Relaxed structures from a DFT study of an O vacancy in amorphous In-Ga-Zn oxide (In:Ga:Zn = 3:1:1)

They can include metastable forms and reference structures, such as a clean host or a free molecule. Learned potentials proposed many of the starting structures, and made any amorphous part.

A periodic cell (Ga14In42O97Zn14, charge +2), relaxed in HSE06:
167
Lattice="13.0071 0 0 0 13.0071 0 0 0 13.0071" pbc="T T T"
O 3.436 1.566 0.039
O 3.209 5.689 0.024
O 3.366 11.23 0.234
O 8.089 8.392 0.279
O 6.241 10.553 0.252
O 10.398 5.59 0.503
Ga 5.036 6.053 0.551
Ga 1.761 6.608 0.639
Ga 11.661 6.983 0.619
Zn 11.499 10.428 0.551
O 9.098 0.765 0.661
O 6.944 5.518 0.715
Zn 8.277 10.323 0.713
Ga 8.188 2.315 0.798
In 3.381 3.51 0.907
In 1.672 9.99 0.859
O 1.338 3.885 1.125
O 1.195 0.404 1.152
In 0.025 2.295 1.247
O 5.417 7.728 1.268
O 12.296 8.764 1.327
O 6.427 2.277 1.429
Ga 4.884 11.034 1.355
Ga 3.105 0.545 1.597
O 4.561 4.864 2.031
In 7.487 7.288 1.979
O 11.591 11.897 1.966
O 4.754 12.736 2.139
Zn 9.937 0.066 2.202
O 8.698 3.394 2.253
In 6.624 4.217 2.341
O 8.847 11.294 2.311
O 11.849 3.654 2.394
In 10.145 4.973 2.462
O 11.95 6.466 2.529
O 1.805 6.568 2.455
O 3.55 2.162 2.649
O 1.365 10.438 2.746
O 4.428 10.159 2.876
In 0.42 5.009 2.995
O 9.195 6.756 3.009
Ga 12.297 8.208 3.087
In 0.43 12.317 3.09
In 5.602 1.42 3.205
O 0.331 1.634 3.307
O 2.412 0.024 3.456
In 3.501 5.877 3.503
O 6.538 6.007 3.472
O 7.497 8.999 3.48
Zn 10.589 10.965 3.47
O 10.302 1.15 3.784
Ga 2.112 1.991 3.867
O 2.093 4.143 3.946
O 10.929 9.153 3.973
In 7.615 11.29 3.994
O 7.277 0.424 4.072
In 5.516 8.793 4.117
Zn 2.208 9.161 4.089
O 6.576 3.161 4.224
In 8.626 2.402 4.272
In 11.759 2.702 4.301
In 3.973 11.792 4.263
O 3.687 7.825 4.394
O 9.971 4.122 4.52
O 0.449 8.387 4.466
In 9.212 8.112 4.563
O 12.246 11.663 4.731
O 12.573 4.637 5.022
O 4.771 0.626 5.128
O 5.847 10.735 5.08
O 9.356 11.499 5.098
In 6.311 5.169 5.305
O 2.752 10.562 5.331
O 4.217 5.264 5.351
Zn 10.867 12.954 5.426
In 12.406 9.76 5.637
O 1.988 2.043 5.678
Ga 10.93 5.228 5.711
O 10.577 7.029 5.837
O 6.092 7.459 5.83
In 2.123 4.327 6.033
O 11.801 1.704 6.116
In 6.8 0.768 6.176
O 8.641 1.723 6.249
O 8.574 8.999 6.42
In 3.998 7.081 6.511
O 2.019 6.345 6.659
In 3.648 1.333 6.808
O 7.029 4.366 6.991
Zn 5.552 10.795 7.035
Zn 0.419 1.895 7.138
Ga 7.219 7.949 7.185
O 0.735 9.104 7.172
O 11.037 9.925 7.204
In 9.108 11.106 7.167
O 3.582 3.498 7.339
In 2.424 10.439 7.343
O 10.478 4.631 7.396
O 7.072 12.096 7.419
Ga 0.814 7.356 7.468
O 10.554 12.681 7.463
In 10.258 1.8 7.615
O 5.576 1.593 7.721
O 0.801 3.903 7.667
In 10.237 7.973 7.704
O 4.054 12.003 7.691
O 3.613 8.759 7.759
O 0.935 11.804 7.898
O 8.418 6.857 8.03
Zn 12.037 11.505 8.134
O 2.041 1.403 8.249
O 5.083 6.204 8.205
O 6.269 9.209 8.199
In 5.414 3.975 8.273
O 12.433 6.691 8.426
In 8.491 4.831 8.474
In 12.079 4.474 8.682
O 12.025 2.298 8.841
O 9.318 2.972 9.022
In 2.249 3.296 9.067
In 5.621 12.965 9.063
O 8.803 10.666 9.209
In 4.755 7.888 9.337
In 1.959 12.77 9.441
Ga 7.163 10.064 9.636
O 6.932 3.981 9.778
O 10.371 8.288 9.755
O 4.165 3.37 9.93
O 11.937 11.032 10.018
O 2.991 6.861 10.104
O 5.889 11.239 10.181
O 3.865 0.163 10.427
Zn 10.259 10.237 10.411
O 2.156 10.877 10.398
In 8.188 2.142 10.46
In 12.094 7.211 10.53
O 0.723 8.544 10.59
O 6.47 1.093 10.688
In 11.807 1.535 10.723
O 11.708 5.078 10.655
O 7.231 8.613 10.737
Ga 0.407 10.353 10.75
O 0.546 0.447 10.822
O 9.877 0.816 10.78
O 1.722 4.203 10.813
O 8.741 5.749 10.871
In 3.661 5.132 11.054
O 4.239 9.059 11.087
Ga 2.478 8.234 11.156
In 4.096 11.195 11.255
In 9.027 7.707 11.444
In 4.726 1.933 11.456
In 6.957 4.891 11.668
O 5.462 6.464 11.663
Zn 10.085 4.693 11.866
Zn 0.212 4.384 11.997
O 8.436 3.288 12.23
O 10.985 7.918 12.169
Zn 9.558 12.647 12.198
O 12.193 2.692 12.401
O 4.984 3.854 12.378
In 5.996 8.587 12.431
O 9.858 10.786 12.409
Zn 0.877 12.726 12.473
O 0.264 10.854 12.572
O 0.196 6.251 12.771
O 2.286 8.276 12.991

A periodic cell (Ga14In42O97Zn14, charge +2), relaxed in r2SCAN:
167
Lattice="13.0071 0 0 0 13.0071 0 0 0 13.0071" pbc="T T T"
O 8.131 8.366 0.223
O 3.689 11.375 0.224
O 6.406 10.526 0.284
Ga 5.007 5.959 0.44
Ga 1.896 6.948 0.521
Ga 11.849 7.112 0.599
Zn 11.57 10.589 0.606
O 6.939 5.497 0.659
Zn 8.391 10.329 0.659
O 9.013 0.74 0.819
Ga 8.105 2.282 0.838
In 3.22 3.485 0.861
O 1.12 3.74 0.937
In 1.874 10.403 0.852
In 12.423 2.38 0.971
O 5.371 7.656 1.191
Ga 3.302 0.399 1.298
O 12.076 8.802 1.283
O 1.604 12.669 1.265
Ga 5.096 10.994 1.424
O 6.343 2.259 1.465
In 7.423 7.301 1.928
O 4.496 4.808 1.971
O 11.566 11.862 2.105
O 4.783 12.68 2.246
Zn 9.915 0.027 2.307
O 8.658 3.437 2.253
In 6.558 4.218 2.318
O 1.777 6.668 2.319
O 8.846 11.237 2.339
O 11.906 6.414 2.359
O 3.411 1.975 2.533
O 11.721 3.696 2.457
In 0.456 4.973 2.738
In 10.084 4.961 2.655
O 1.201 10.172 2.741
O 9.23 6.79 2.849
O 4.463 10.101 2.867
O 0.24 1.543 3.017
Ga 12.303 8.213 3.035
In 5.54 1.424 3.243
In 0.432 12.168 3.155
In 3.478 5.89 3.449
O 6.56 6.01 3.445
O 7.47 8.934 3.503
Zn 10.54 10.896 3.515
Ga 1.988 1.721 3.734
O 10.283 1.149 3.839
O 2.087 4.274 3.785
O 2.236 12.881 3.939
O 10.919 9.084 3.981
In 7.581 11.256 3.999
O 7.262 0.411 4.077
Zn 2.146 9.014 4.06
O 6.547 3.156 4.237
In 5.492 8.746 4.211
In 8.599 2.385 4.311
In 11.841 2.623 4.289
In 3.941 11.72 4.303
O 3.664 7.769 4.411
O 0.387 8.186 4.481
O 9.939 4.098 4.597
In 9.19 8.04 4.56
O 12.225 11.577 4.826
O 12.611 4.589 5.01
O 4.742 0.614 5.132
O 5.827 10.707 5.133
O 9.335 11.477 5.105
O 4.231 5.231 5.303
In 6.316 5.16 5.297
O 2.807 10.354 5.316
Zn 10.86 12.903 5.433
O 1.835 2.154 5.519
In 12.377 9.649 5.633
Ga 10.974 5.172 5.759
O 10.515 6.95 5.835
In 1.874 4.313 5.894
O 6.124 7.382 5.9
O 11.794 1.633 6.101
In 6.76 0.723 6.171
O 8.59 1.709 6.303
O 8.599 8.971 6.411
In 3.583 1.517 6.642
In 3.966 6.946 6.562
O 1.952 6.265 6.682
O 7.054 4.4 7.008
O 0.746 9.038 7.119
Zn 5.512 10.681 7.101
Zn 0.385 1.767 7.156
Ga 7.291 7.916 7.215
In 9.097 11.047 7.162
O 3.48 3.564 7.262
O 11.058 9.867 7.27
In 2.45 10.294 7.325
O 10.461 4.486 7.38
Ga 0.693 7.285 7.377
O 7.043 12.059 7.426
O 10.55 12.621 7.464
In 10.221 1.749 7.623
O 5.502 1.602 7.672
O 0.702 3.801 7.652
O 3.719 8.686 7.734
In 10.332 7.926 7.817
O 4.022 11.811 7.843
O 0.962 11.617 8.037
O 2.066 1.328 8.132
Zn 12.051 11.448 8.077
In 5.388 3.921 8.233
O 8.494 6.881 8.165
O 6.314 9.169 8.206
O 4.952 6.085 8.316
O 12.218 6.804 8.29
In 8.5 4.786 8.541
In 11.993 4.206 8.716
O 12.054 2.013 8.838
In 2.202 3.25 9.025
In 5.685 12.961 9.022
O 9.45 2.969 9.133
O 8.871 10.541 9.18
In 2.208 12.654 9.339
In 4.8 7.84 9.4
Ga 7.217 10.013 9.635
O 6.912 3.866 9.73
O 4.111 3.407 9.89
O 10.458 8.391 10.038
O 2.866 7.098 10.141
O 11.885 11.408 10.079
O 6.084 11.289 10.211
O 3.963 0.14 10.397
In 11.856 0.753 10.485
In 8.28 2.023 10.505
O 11.868 5.158 10.474
In 12.169 7.193 10.521
Zn 10.241 10.418 10.516
O 2.267 10.616 10.516
O 6.468 1.107 10.645
O 0.522 8.728 10.574
O 9.798 0.551 10.69
O 7.209 8.508 10.674
O 0.865 0.328 10.782
O 1.687 4.227 10.768
O 8.771 5.571 10.803
Ga 0.367 10.568 10.769
In 3.566 5.261 10.943
Ga 2.416 8.648 11.018
O 4.411 9.114 11.08
In 4.294 11.219 11.25
In 4.751 2.008 11.377
In 8.964 7.589 11.369
O 5.449 6.417 11.536
In 6.925 4.775 11.618
Zn 10.276 4.713 11.709
Zn 0.243 4.508 12.002
O 8.264 3.176 12.259
O 10.65 6.773 12.338
O 4.901 3.906 12.377
In 6.018 8.57 12.416
O 9.96 10.851 12.47
Zn 9.96 12.845 12.46
O 11.569 3.714 12.636
O 0.317 6.495 12.646
O 0.239 10.918 12.591
Zn 0.686 12.927 12.631
O 11.914 0.762 12.737
O 3.394 1.577 12.899
O 2.333 8.613 12.9
O 3.148 5.743 12.975

A periodic cell (Ga14In42O97Zn14, charge +2), relaxed in HSE06:
167
Lattice="13.0071 0 0 0 13.0071 0 0 0 13.0071" pbc="T T T"
O 3.195 5.743 0.002
O 8.141 8.3 0.239
O 3.714 11.371 0.205
O 6.419 10.483 0.304
Ga 5.044 5.936 0.473
Ga 1.969 6.977 0.539
Ga 11.916 7.138 0.555
Zn 11.559 10.598 0.562
O 6.952 5.453 0.686
Zn 8.377 10.233 0.716
O 9.013 0.72 0.77
Ga 8.104 2.266 0.839
In 1.893 10.422 0.843
In 3.264 3.485 0.874
In 12.464 2.503 0.957
O 1.183 3.769 0.982
O 5.41 7.631 1.198
Ga 3.335 0.421 1.311
O 12.045 8.815 1.288
O 1.658 12.679 1.289
Ga 5.104 10.995 1.411
O 6.36 2.24 1.502
In 7.439 7.26 1.941
O 4.522 4.792 2.011
O 11.572 11.869 2.072
Zn 9.968 0.047 2.246
O 4.8 12.686 2.244
O 8.693 3.399 2.255
In 6.587 4.186 2.343
O 11.928 6.406 2.309
O 1.827 6.676 2.324
O 8.839 11.235 2.342
O 11.769 3.707 2.526
O 3.411 1.975 2.562
In 10.1 4.932 2.676
In 0.496 5.004 2.686
O 1.262 10.216 2.733
O 9.268 6.767 2.835
O 4.498 10.124 2.871
O 0.243 1.535 3.043
Ga 12.229 8.184 3.019
In 0.439 12.164 3.136
In 5.548 1.42 3.268
In 3.479 5.864 3.481
O 6.674 5.95 3.463
O 7.455 8.9 3.5
Zn 10.531 10.891 3.479
O 10.289 1.141 3.829
Ga 1.981 1.688 3.755
O 2.038 4.341 3.853
Zn 2.143 9.007 4.048
O 10.869 9.075 3.966
In 7.588 11.272 4.001
O 2.224 12.864 3.979
O 7.249 0.402 4.107
In 5.479 8.771 4.226
In 8.616 2.358 4.329
In 11.856 2.601 4.321
O 6.579 3.127 4.256
In 3.945 11.73 4.286
O 3.676 7.753 4.4
O 0.353 8.211 4.424
In 9.152 8.024 4.545
O 9.937 4.074 4.623
O 12.211 11.561 4.779
O 4.717 0.638 5.144
O 12.574 4.544 5.114
O 5.852 10.725 5.122
O 9.327 11.464 5.104
O 4.293 5.229 5.295
In 6.346 5.16 5.3
O 2.902 10.319 5.304
Zn 10.86 12.879 5.414
O 1.812 2.167 5.531
In 12.332 9.641 5.584
Ga 10.941 5.162 5.796
O 10.474 6.939 5.795
In 1.691 4.312 5.928
O 6.106 7.394 5.896
O 11.768 1.624 6.146
In 6.734 0.748 6.18
O 8.584 1.686 6.321
O 8.567 8.961 6.401
In 3.955 6.904 6.542
In 3.575 1.615 6.629
O 1.923 6.25 6.679
O 7.033 4.401 7.02
O 0.749 9.067 7.008
Zn 5.528 10.726 7.089
In 9.092 11.006 7.141
Zn 0.367 1.726 7.217
Ga 7.25 7.931 7.222
O 11.041 9.832 7.23
O 3.436 3.63 7.269
Ga 0.699 7.331 7.34
In 2.448 10.278 7.279
O 7.013 12.098 7.432
O 10.552 12.553 7.442
O 10.45 4.668 7.478
O 5.468 1.62 7.671
In 10.191 1.604 7.659
O 0.624 3.752 7.739
O 3.612 8.612 7.723
In 10.303 7.889 7.766
O 4.003 11.769 7.885
O 0.977 11.6 8.013
O 8.451 6.887 8.149
Zn 12.064 11.362 8.076
O 2.09 1.359 8.163
In 5.378 3.966 8.246
O 6.257 9.175 8.212
O 4.937 6.107 8.325
O 12.223 6.938 8.263
In 8.496 4.806 8.512
In 11.876 4.042 8.794
O 12.026 1.884 8.912
In 2.216 3.307 9.025
In 5.688 12.981 9.031
O 9.486 2.965 9.079
O 8.812 10.572 9.149
In 2.293 12.623 9.251
In 4.699 7.862 9.371
Ga 7.177 10.017 9.634
O 6.952 3.901 9.725
O 4.134 3.441 9.888
O 10.397 8.373 9.952
O 11.8 11.373 10.06
O 2.832 7.095 10.203
O 6.084 11.319 10.225
O 3.97 0.146 10.399
O 11.936 5.202 10.429
In 12.169 7.28 10.427
Zn 10.216 10.332 10.445
In 11.823 0.607 10.54
In 8.267 2.099 10.471
O 2.335 10.569 10.492
O 6.471 1.154 10.612
O 0.476 8.846 10.6
O 9.737 0.573 10.678
O 7.251 8.555 10.711
O 0.818 12.87 10.73
O 1.75 4.176 10.826
Ga 0.423 10.768 10.77
O 8.789 5.588 10.853
In 3.59 5.27 10.986
Ga 2.348 8.669 11.022
O 4.455 9.088 11.073
In 4.291 11.19 11.23
In 4.744 2.014 11.363
In 8.972 7.608 11.363
In 6.947 4.78 11.637
O 5.476 6.382 11.57
Zn 10.356 4.858 11.716
Zn 0.278 4.617 11.974
O 10.759 6.919 12.228
O 8.217 3.147 12.259
Zn 9.519 12.674 12.308
O 4.906 3.88 12.389
In 6.023 8.539 12.414
O 9.895 10.783 12.436
O 12.128 0.981 12.646
O 0.249 10.94 12.624
O 0.402 6.54 12.657
Zn 0.744 12.961 12.668
O 11.601 3.976 12.787
O 3.408 1.584 12.905
O 2.367 8.641 12.904

A periodic cell (Ga14In42O97Zn14, charge +2), relaxed in r2SCAN:
167
Lattice="13.0071 0 0 0 13.0071 0 0 0 13.0071" pbc="T T T"
O 8.134 8.404 0.249
O 6.41 10.564 0.31
O 3.693 11.412 0.251
Ga 5.011 5.997 0.466
Ga 1.899 6.985 0.547
Ga 11.853 7.15 0.625
Zn 11.574 10.627 0.632
O 6.942 5.535 0.685
Zn 8.395 10.367 0.685
O 9.016 0.777 0.846
Ga 8.109 2.319 0.864
In 3.224 3.523 0.888
In 1.878 10.441 0.879
In 12.427 2.418 0.997
O 1.123 3.777 0.963
O 5.374 7.694 1.217
Ga 3.306 0.436 1.325
O 12.079 8.839 1.309
O 1.608 12.707 1.291
O 6.347 2.296 1.492
Ga 5.1 11.032 1.45
O 4.5 4.846 1.998
In 7.427 7.339 1.954
O 11.57 11.9 2.131
Zn 9.918 0.064 2.334
O 8.662 3.475 2.28
In 6.562 4.255 2.344
O 1.78 6.706 2.345
O 4.786 12.717 2.272
O 11.91 6.452 2.385
O 8.849 11.275 2.365
O 11.725 3.734 2.483
O 3.415 2.013 2.56
In 10.088 4.999 2.682
In 0.46 5.01 2.765
O 1.205 10.209 2.768
O 9.234 6.828 2.875
O 4.467 10.139 2.893
O 0.244 1.581 3.043
Ga 12.307 8.25 3.061
In 0.436 12.206 3.181
In 5.544 1.462 3.269
In 3.482 5.927 3.475
O 6.564 6.048 3.471
O 7.474 8.971 3.529
Zn 10.544 10.933 3.541
Ga 1.991 1.759 3.761
O 2.09 4.312 3.812
O 10.286 1.187 3.865
O 10.923 9.122 4.007
In 7.585 11.293 4.025
O 2.24 12.919 3.965
O 7.266 0.449 4.104
Zn 2.149 9.051 4.087
In 5.496 8.784 4.237
In 8.603 2.422 4.338
In 11.845 2.661 4.315
O 6.55 3.194 4.264
In 3.944 11.758 4.33
O 3.668 7.806 4.437
O 0.391 8.224 4.507
O 9.943 4.135 4.623
In 9.193 8.078 4.586
O 12.229 11.615 4.853
O 12.615 4.627 5.036
O 9.339 11.515 5.131
O 4.745 0.652 5.158
O 5.83 10.745 5.159
In 6.32 5.198 5.323
O 4.234 5.269 5.329
O 2.811 10.391 5.343
O 1.839 2.191 5.546
Zn 10.863 12.941 5.459
In 12.381 9.687 5.66
Ga 10.977 5.209 5.785
In 1.877 4.351 5.92
O 10.519 6.988 5.861
O 6.127 7.42 5.927
O 11.798 1.671 6.127
In 6.763 0.761 6.198
O 8.593 1.747 6.329
O 8.603 9.008 6.437
In 3.969 6.984 6.589
In 3.587 1.554 6.668
O 1.955 6.302 6.708
O 7.058 4.438 7.034
O 0.75 9.076 7.145
Zn 5.516 10.719 7.127
Zn 0.388 1.805 7.182
Ga 7.295 7.953 7.242
In 9.101 11.085 7.188
O 3.484 3.601 7.288
O 11.062 9.905 7.296
O 10.465 4.524 7.406
Ga 0.697 7.323 7.404
In 2.453 10.332 7.351
O 7.046 12.097 7.453
O 10.553 12.659 7.49
In 10.224 1.786 7.65
O 5.505 1.64 7.698
O 0.706 3.838 7.678
In 10.336 7.964 7.843
O 3.723 8.724 7.761
O 4.026 11.849 7.869
Zn 12.054 11.486 8.104
O 0.966 11.655 8.063
O 2.07 1.366 8.158
O 8.497 6.918 8.191
O 6.318 9.207 8.232
In 5.392 3.959 8.26
O 4.955 6.123 8.342
O 12.222 6.841 8.317
In 8.504 4.824 8.568
In 11.997 4.244 8.742
O 12.058 2.051 8.864
In 5.689 12.999 9.049
In 2.206 3.287 9.051
O 9.454 3.007 9.159
O 8.875 10.579 9.206
In 4.803 7.877 9.426
In 2.211 12.692 9.365
Ga 7.22 10.051 9.661
O 6.916 3.904 9.756
O 4.114 3.444 9.916
O 10.462 8.429 10.065
O 11.888 11.446 10.105
O 2.869 7.136 10.167
O 6.087 11.327 10.237
O 3.967 0.178 10.423
In 11.859 0.791 10.511
In 8.283 2.06 10.531
O 11.872 5.195 10.5
In 12.172 7.231 10.547
Zn 10.245 10.456 10.542
O 2.271 10.654 10.542
O 0.525 8.766 10.601
O 9.801 0.589 10.717
O 6.471 1.144 10.671
O 7.213 8.546 10.701
O 0.869 0.366 10.808
O 1.691 4.265 10.794
O 8.775 5.608 10.829
Ga 0.37 10.606 10.796
In 3.569 5.299 10.97
Ga 2.42 8.686 11.045
O 4.414 9.152 11.106
In 4.298 11.257 11.276
In 4.755 2.045 11.403
In 8.968 7.627 11.395
In 6.928 4.813 11.644
O 5.452 6.455 11.562
Zn 10.28 4.751 11.736
Zn 0.246 4.546 12.028
O 8.268 3.214 12.285
O 4.904 3.944 12.403
O 10.653 6.81 12.364
In 6.021 8.608 12.442
O 9.964 10.889 12.496
Zn 9.964 12.883 12.487
O 0.243 10.955 12.617
O 11.573 3.752 12.662
O 0.321 6.533 12.672
Zn 0.69 12.964 12.657
O 11.918 0.799 12.763
O 3.398 1.614 12.925
O 2.337 8.651 12.927
O 3.152 5.78 13.001

A periodic cell (Ga14In42O97Zn14, charge +2), relaxed in HSE06:
167
Lattice="13.0071 0 0 0 13.0071 0 0 0 13.0071" pbc="T T T"
O 3.199 5.781 0.028
O 3.718 11.409 0.232
O 8.145 8.338 0.266
O 6.423 10.521 0.331
Ga 5.047 5.974 0.499
Ga 1.973 7.014 0.565
Ga 11.92 7.176 0.581
Zn 11.562 10.636 0.588
O 6.955 5.491 0.712
Zn 8.381 10.271 0.742
O 9.016 0.758 0.796
Ga 8.108 2.304 0.865
In 3.267 3.522 0.901
In 1.897 10.46 0.869
In 12.468 2.541 0.984
O 1.187 3.807 1.009
O 5.413 7.669 1.225
Ga 3.339 0.459 1.338
O 12.049 8.852 1.314
O 1.662 12.717 1.315
Ga 5.107 11.032 1.437
O 6.363 2.277 1.529
O 4.526 4.83 2.037
In 7.443 7.297 1.967
O 11.576 11.907 2.098
Zn 9.972 0.085 2.272
O 8.697 3.437 2.281
O 11.931 6.444 2.335
O 4.803 12.724 2.27
In 6.591 4.224 2.369
O 1.83 6.714 2.35
O 8.842 11.273 2.368
O 3.415 2.013 2.589
O 11.772 3.745 2.553
In 0.499 5.042 2.713
In 10.104 4.969 2.703
O 1.266 10.254 2.759
O 9.271 6.804 2.862
O 4.502 10.161 2.897
Ga 12.233 8.222 3.045
O 0.247 1.573 3.07
In 0.443 12.201 3.162
In 5.552 1.457 3.295
In 3.482 5.901 3.507
O 6.678 5.988 3.489
O 7.459 8.938 3.526
Zn 10.535 10.928 3.505
Ga 1.985 1.726 3.781
O 10.293 1.179 3.856
O 2.041 4.379 3.88
O 10.873 9.112 3.992
In 7.592 11.309 4.027
O 2.227 12.901 4.005
O 7.253 0.44 4.133
Zn 2.147 9.045 4.074
In 11.86 2.639 4.348
O 6.583 3.165 4.282
In 5.483 8.809 4.253
In 3.949 11.768 4.312
In 8.619 2.395 4.355
O 3.68 7.791 4.426
O 0.357 8.248 4.45
O 9.94 4.112 4.65
In 9.155 8.062 4.571
O 12.215 11.598 4.805
O 12.577 4.582 5.141
O 5.856 10.763 5.149
O 9.33 11.502 5.13
O 4.721 0.676 5.17
In 6.35 5.197 5.327
O 4.297 5.267 5.322
O 2.906 10.356 5.33
Zn 10.863 12.916 5.44
O 1.815 2.204 5.557
In 12.335 9.678 5.61
Ga 10.945 5.199 5.822
O 10.477 6.977 5.821
O 6.11 7.432 5.922
In 1.694 4.35 5.955
In 6.737 0.786 6.206
O 11.772 1.662 6.172
O 8.587 1.723 6.347
O 8.57 8.998 6.427
In 3.958 6.941 6.569
In 3.579 1.653 6.655
O 1.926 6.287 6.705
O 7.037 4.438 7.046
O 0.752 9.105 7.034
Zn 5.532 10.764 7.115
Zn 0.371 1.763 7.244
Ga 7.253 7.969 7.248
In 9.095 11.044 7.167
O 3.439 3.668 7.296
O 11.044 9.87 7.257
In 2.451 10.316 7.305
Ga 0.703 7.369 7.367
O 10.453 4.707 7.504
O 7.017 12.136 7.458
O 10.555 12.59 7.468
In 10.194 1.641 7.686
O 5.472 1.657 7.697
O 3.615 8.649 7.75
O 0.628 3.79 7.766
In 10.307 7.927 7.792
O 4.007 11.806 7.911
O 0.98 11.638 8.039
Zn 12.068 11.4 8.102
O 2.094 1.396 8.19
O 8.455 6.925 8.175
O 6.261 9.213 8.238
In 5.382 4.003 8.272
O 12.227 6.975 8.289
O 4.94 6.145 8.351
In 8.5 4.844 8.538
In 11.879 4.079 8.821
O 12.03 1.921 8.939
In 5.692 0.012 9.058
O 9.49 3.003 9.105
In 2.219 3.344 9.051
O 8.816 10.61 9.175
In 2.297 12.66 9.277
In 4.702 7.9 9.398
Ga 7.18 10.054 9.66
O 6.956 3.939 9.752
O 4.137 3.479 9.914
O 10.401 8.41 9.978
O 11.804 11.41 10.086
O 2.835 7.133 10.229
O 6.088 11.357 10.251
O 3.973 0.183 10.425
In 8.271 2.137 10.497
O 11.94 5.24 10.456
In 12.173 7.317 10.453
Zn 10.219 10.37 10.471
O 2.339 10.607 10.518
In 11.826 0.645 10.567
O 6.475 1.192 10.638
O 0.479 8.884 10.626
O 9.741 0.611 10.704
O 7.255 8.592 10.737
Ga 0.427 10.805 10.796
O 0.822 12.908 10.756
O 1.753 4.214 10.853
O 8.792 5.626 10.879
In 3.593 5.308 11.013
Ga 2.351 8.707 11.048
O 4.459 9.125 11.1
In 4.294 11.227 11.256
In 4.748 2.052 11.389
In 8.976 7.646 11.389
O 5.479 6.42 11.597
In 6.951 4.817 11.663
Zn 10.359 4.896 11.743
Zn 0.281 4.654 12
O 8.221 3.185 12.286
O 10.763 6.957 12.254
Zn 9.522 12.711 12.334
O 4.91 3.918 12.415
In 6.026 8.577 12.441
O 9.898 10.821 12.462
O 12.132 1.019 12.672
O 0.406 6.578 12.683
O 0.253 10.978 12.65
Zn 0.748 12.999 12.694
O 11.604 4.015 12.814
O 3.411 1.622 12.931
O 2.37 8.678 12.931
